Relaxed structures: P63/mmc Mg(0001) on P-6m2 TaN(10-10)

12 cells of Mg(0001) on 12 of TaN(10-10), with [1-210] along [1-211]; the film is strained by +2.0% and −3.2% in the plane and +0.3% along its normal. The learned potential PET-MAD placed the film on the substrate, for up to three pairs of terminations. DFT then relaxed up to 6 Å on each side of the interface, with the rest of the substrate held and the rest of the film rigid, and the same atoms of each slab alone.

The interface (Mg60N60Ta60), relaxed in r2SCAN+rVV10:
180
Lattice="2.8808 8.7915 0 -11.5231 0 0 0 0 38.4" pbc="T T F"
Ta -8.642 0.002 7.624
Ta -5.761 0.002 7.624
Ta -2.88 0.002 7.624
Ta 0.001 0.002 7.624
Ta -8.642 2.932 7.624
Ta -5.761 2.932 7.624
Ta -2.88 2.932 7.624
Ta 0.001 2.932 7.624
Ta -8.642 5.863 7.624
Ta -5.761 5.863 7.624
Ta -2.88 5.863 7.624
Ta 0.001 5.863 7.624
N -10.084 1.467 8.458
N -7.203 1.467 8.458
N -4.322 1.467 8.458
N -1.442 1.467 8.458
N -7.203 4.397 8.458
N -4.322 4.397 8.458
N -1.442 4.397 8.458
N 1.439 4.397 8.458
N -7.203 7.328 8.458
N -4.323 7.328 8.458
N -1.442 7.328 8.458
N 1.439 7.328 8.458
Ta -8.64 1.466 10.142
Ta -5.76 1.466 10.142
Ta -2.879 1.466 10.142
Ta 0.002 1.466 10.142
Ta -8.64 4.396 10.142
Ta -5.76 4.396 10.142
Ta -2.879 4.396 10.142
Ta 0.002 4.396 10.142
Ta -8.64 7.326 10.142
Ta -5.76 7.326 10.142
Ta -2.879 7.326 10.142
Ta 0.002 7.326 10.142
N -10.085 2.929 10.993
N -7.205 2.929 10.993
N -4.324 2.929 10.993
N -1.443 2.929 10.993
N -7.205 5.86 10.993
N -4.324 5.86 10.993
N -1.443 5.86 10.993
N 1.438 5.86 10.993
N -7.205 8.79 10.993
N -4.324 8.79 10.993
N -1.443 8.79 10.993
N 1.438 8.79 10.993
Ta -8.642 0 12.676
Ta -5.762 0 12.676
Ta -2.881 0 12.676
Ta 0 0 12.676
Ta -8.642 2.93 12.676
Ta -5.762 2.93 12.676
Ta -2.881 2.93 12.676
Ta 0 2.93 12.676
Ta -8.642 5.861 12.676
Ta -5.761 5.861 12.676
Ta -2.881 5.861 12.676
Ta 0 5.861 12.676
N -10.083 1.465 13.522
N -7.202 1.465 13.522
N -4.321 1.465 13.522
N -1.44 1.465 13.522
N -7.202 4.396 13.522
N -4.321 4.396 13.522
N -1.44 4.396 13.522
N 1.44 4.396 13.522
N -7.202 7.326 13.522
N -4.321 7.326 13.522
N -1.44 7.326 13.522
N 1.44 7.326 13.522
Ta -8.642 1.468 15.217
Ta -5.762 1.467 15.216
Ta -2.881 1.467 15.214
Ta 0.001 1.468 15.215
Ta -8.642 4.396 15.224
Ta -5.762 4.396 15.225
Ta -2.881 4.396 15.223
Ta 0 4.396 15.222
Ta -8.643 7.325 15.215
Ta -5.762 7.324 15.218
Ta -2.882 7.324 15.216
Ta -0.001 7.324 15.214
N -10.083 0 16.056
N -7.203 0 16.058
N -4.323 0 16.053
N -1.44 0 16.052
N -10.081 2.935 16.07
N -7.2 2.935 16.072
N -4.321 2.935 16.069
N -1.439 2.935 16.067
N -7.204 5.857 16.071
N -4.325 5.856 16.071
N -1.443 5.856 16.067
N 1.439 5.856 16.067
Ta -0.002 8.79 17.749
Ta -8.643 0.001 17.756
Ta -5.765 0 17.753
Ta -8.639 2.922 17.774
Ta -5.761 2.922 17.775
Ta -2.881 2.916 17.767
Ta 0.003 2.918 17.767
Ta -8.644 5.871 17.771
Ta -5.767 5.873 17.776
Ta -2.886 5.873 17.77
Ta -0.003 5.873 17.766
Ta -8.641 8.791 17.751
N -10.073 1.46 18.448
N -4.317 1.45 18.437
N -1.433 1.455 18.433
N -1.452 7.332 18.434
N 1.433 7.337 18.433
N -7.195 1.456 18.456
N -7.212 7.34 18.451
N -4.332 7.336 18.452
N -7.203 4.399 18.573
N -4.325 4.388 18.577
N -1.441 4.394 18.568
N 1.443 4.403 18.57
Mg -8.674 4.407 20.429
Mg -5.744 4.415 20.436
Mg -2.866 4.373 20.38
Mg -0.022 4.397 20.383
Mg -4.108 1.503 20.49
Mg -1.27 1.524 20.491
Mg -9.912 1.569 20.525
Mg -6.988 1.615 20.531
Mg -7.427 7.222 20.522
Mg -4.498 7.241 20.531
Mg -1.616 7.227 20.494
Mg 1.218 7.261 20.486
Mg -11.334 0.512 23.012
Mg -1.977 2.911 23.024
Mg -10.365 3.483 23.029
Mg -4.035 5.185 23.042
Mg -0.908 5.789 23.026
Mg -3.062 8.149 23.036
Mg 0 8.743 22.961
Mg -5.087 2.291 23.1
Mg -7.215 4.303 23.102
Mg -9.315 6.374 23.071
Mg -8.236 1.367 23.156
Mg -6.182 7.224 23.155
Mg -4.604 0.31 25.623
Mg -1.483 1.043 25.623
Mg -9.886 1.775 25.623
Mg -6.765 2.508 25.623
Mg -3.644 3.24 25.623
Mg -0.523 3.973 25.623
Mg -8.925 4.706 25.623
Mg -5.804 5.438 25.623
Mg -2.684 6.171 25.623
Mg 0.437 6.904 25.623
Mg -7.965 7.636 25.623
Mg -4.844 8.369 25.623
Mg -11.262 0.625 28.224
Mg -8.141 1.358 28.224
Mg -5.02 2.09 28.224
Mg -1.9 2.823 28.224
Mg -10.302 3.556 28.224
Mg -7.181 4.288 28.224
Mg -4.06 5.021 28.224
Mg -0.939 5.754 28.224
Mg -9.341 6.486 28.224
Mg -6.221 7.219 28.224
Mg -3.1 7.951 28.224
Mg 0.021 8.684 28.224
Mg -4.605 0.306 30.846
Mg -1.484 1.039 30.846
Mg -9.886 1.771 30.846
Mg -6.765 2.504 30.846
Mg -3.644 3.237 30.846
Mg -0.524 3.969 30.846
Mg -8.926 4.702 30.846
Mg -5.805 5.435 30.846
Mg -2.684 6.167 30.846
Mg 0.437 6.9 30.846
Mg -7.965 7.633 30.846
Mg -4.845 8.365 30.846

The strained slab of P63/mmc Mg(0001) alone (Mg60), relaxed in r2SCAN+rVV10:
60
Lattice="2.8808 8.7915 0 -11.5231 0 0 0 0 24" pbc="T T F"
Mg -4.615 0.294 6.786
Mg -1.494 1.023 6.783
Mg -9.897 1.756 6.782
Mg -6.774 2.491 6.778
Mg -3.653 3.225 6.782
Mg -0.535 3.954 6.782
Mg -8.937 4.688 6.785
Mg -5.816 5.42 6.783
Mg -2.696 6.153 6.781
Mg 0.425 6.886 6.782
Mg -7.976 7.617 6.782
Mg -4.854 8.351 6.781
Mg -11.281 0.653 9.404
Mg -8.16 1.387 9.402
Mg -5.04 2.118 9.4
Mg -1.921 2.848 9.404
Mg -10.324 3.583 9.404
Mg -7.2 4.316 9.403
Mg -4.08 5.049 9.405
Mg -0.961 5.78 9.402
Mg -9.361 6.515 9.403
Mg -6.24 7.247 9.403
Mg -3.12 7.979 9.405
Mg 0.001 8.71 9.405
Mg -4.615 0.303 11.999
Mg -1.494 1.036 11.999
Mg -9.897 1.768 11.999
Mg -6.776 2.501 11.999
Mg -3.655 3.234 11.999
Mg -0.534 3.966 11.999
Mg -8.937 4.699 11.999
Mg -5.816 5.431 11.999
Mg -2.695 6.164 11.999
Mg 0.426 6.897 11.999
Mg -7.976 7.629 11.999
Mg -4.855 8.362 11.999
Mg -11.273 0.618 14.6
Mg -8.152 1.351 14.6
Mg -5.032 2.083 14.6
Mg -1.911 2.816 14.6
Mg -10.313 3.549 14.6
Mg -7.192 4.281 14.6
Mg -4.071 5.014 14.6
Mg -0.951 5.747 14.6
Mg -9.353 6.479 14.6
Mg -6.232 7.212 14.6
Mg -3.111 7.944 14.6
Mg 0.01 8.677 14.6
Mg -4.616 0.299 17.222
Mg -1.495 1.032 17.222
Mg -9.897 1.765 17.222
Mg -6.776 2.497 17.222
Mg -3.656 3.23 17.222
Mg -0.535 3.962 17.222
Mg -8.937 4.695 17.222
Mg -5.816 5.428 17.222
Mg -2.695 6.16 17.222
Mg 0.425 6.893 17.222
Mg -7.977 7.626 17.222
Mg -4.856 8.358 17.222
